Relaxed structures: AuAl2 with Zn on 3 of 14 Al sites

The cell and atoms relaxed within their starting symmetry. The learned potential PET-MAD chose the sites of any additives.

The crystal (Al11Au7Zn3), relaxed in r2SCAN:
21
Lattice="7.3729 0.0015 0.0004 -1.2273 7.2595 -0.0076 -1.2287 -1.4596 7.1089" pbc="T T T"
Al 6.118 2.245 0.248
Zn 3.709 6.87 0.777
Au 3.66 1.903 1.022
Al 2.448 4.179 1.305
Al 1.22 1.461 1.791
Au -0.024 3.735 1.964
Al -1.216 6.021 2.265
Al 4.932 3.3 2.81
Au 3.729 5.583 3.065
Al 3.69 0.591 3.28
Zn 1.234 5.145 3.799
Au 1.234 0.201 4.057
Zn -0.022 2.509 4.29
Al 6.16 -0.189 4.82
Au 4.876 2.057 5.09
Al 3.667 4.362 5.346
Al 2.432 1.65 5.829
Au 1.234 3.914 6.124
Al 1.271 -1.051 6.339
Al -1.226 3.52 6.812
Au -1.186 -1.451 7.092
